Relaxed point defects in ZrSi (Pnma)

Each is one defect in a periodic cell, named by the atoms that it adds and removes. Nearby atoms may have rearranged, and its site needn't be the most stable one. Unless it was free, the lattice is the bulk crystal's, which may come from another functional.

One Zr vacancy (Si24Zr23), relaxed in r2SCAN:
47
Lattice="7.0058 -3.7936 -5.317 14.0117 -7.5872 0 -7.0058 -7.5872 0" pbc="T T T"
Zr 8.227 -14.225 -4.664
Zr 15.256 -14.217 -4.653
Zr 8.24 -10.442 -4.652
Zr 15.242 -10.421 -4.652
Si 10.215 -16.114 -4.589
Si 3.134 -12.276 -4.612
Si 10.225 -12.339 -4.588
Si 17.224 -12.325 -4.587
Si 3.139 -8.587 -4.615
Si 10.224 -8.535 -4.59
Zr 8.244 -6.645 -4.647
Si 6.715 -12.344 -3.392
Si 13.723 -12.326 -3.376
Si -0.218 -8.595 -3.428
Si 6.716 -8.538 -3.379
Si 13.711 -8.52 -3.392
Si 6.777 -4.681 -3.425
Zr 11.76 -14.233 -3.312
Zr 4.765 -10.439 -3.311
Zr 11.745 -10.432 -3.304
Zr 4.749 -6.636 -3.323
Zr 11.74 -6.632 -3.334
Zr 4.708 -2.837 -3.305
Zr 9.278 -16.121 -2.008
Zr 2.269 -12.333 -1.991
Zr 9.285 -12.336 -2.005
Si 0.313 -10.43 -1.953
Zr 2.278 -8.537 -1.993
Zr 9.276 -8.541 -1.991
Si 7.287 -6.623 -1.952
Zr 2.27 -4.736 -1.993
Si 7.302 -14.227 -1.922
Si 7.308 -10.444 -1.923
Si 14.308 -10.427 -1.915
Si 0.296 -6.657 -1.95
Zr 5.762 -12.339 -0.671
Si 3.808 -10.436 -0.739
Si 10.806 -10.45 -0.7
Zr -1.228 -8.538 -0.671
Zr 5.777 -8.539 -0.664
Zr 12.768 -8.525 -0.666
Si -3.233 -6.641 -0.728
Si 3.797 -6.643 -0.728
Si 10.801 -6.636 -0.721
Zr -1.221 -4.75 -0.661
Zr 5.765 -4.733 -0.675
Si 3.793 -2.825 -0.704

One Si vacancy (Si23Zr24, net moment 0.7 μB), relaxed in r2SCAN:
47
Lattice="7.0058 -3.7936 -5.317 14.0117 -7.5872 0 -7.0058 -7.5872 0" pbc="T T T"
Zr 15.239 -14.223 -4.654
Zr 8.241 -10.44 -4.661
Zr 15.241 -10.421 -4.668
Zr 8.229 -6.641 -4.658
Si 10.216 -16.126 -4.585
Zr 8.249 -14.223 -4.614
Si 3.213 -12.341 -4.599
Si 10.22 -12.327 -4.588
Si 17.216 -12.322 -4.591
Zr 1.243 -10.434 -4.635
Si 3.205 -8.529 -4.589
Si 10.221 -8.528 -4.605
Si 6.709 -12.332 -3.38
Si 13.716 -12.322 -3.388
Si 6.709 -8.542 -3.39
Si 13.717 -8.529 -3.38
Zr 11.753 -14.232 -3.328
Zr 4.721 -10.434 -3.323
Zr 11.74 -10.426 -3.329
Si -0.265 -8.582 -3.313
Zr 4.738 -6.633 -3.328
Zr 11.744 -6.636 -3.326
Si 6.74 -4.699 -3.315
Zr 4.726 -2.846 -3.328
Zr 9.268 -16.126 -1.991
Zr 2.278 -12.347 -1.998
Zr 9.274 -12.337 -1.992
Zr 2.278 -8.517 -1.99
Zr 9.272 -8.534 -2.003
Zr 2.261 -4.737 -1.997
Si 7.294 -14.223 -1.908
Si 7.294 -10.438 -1.935
Si 14.3 -10.428 -1.936
Si 0.287 -6.651 -1.947
Si 7.291 -6.631 -1.949
Si 3.846 -2.846 -0.758
Si 3.752 -10.434 -0.735
Si 10.801 -10.433 -0.728
Zr -1.227 -8.526 -0.664
Zr 5.764 -8.543 -0.672
Zr 12.779 -8.543 -0.652
Si -3.207 -6.649 -0.722
Si 3.804 -6.634 -0.741
Si 10.808 -6.635 -0.734
Zr 5.775 -4.758 -0.669
Zr -1.235 -4.745 -0.671
Zr 5.769 -12.315 -0.648
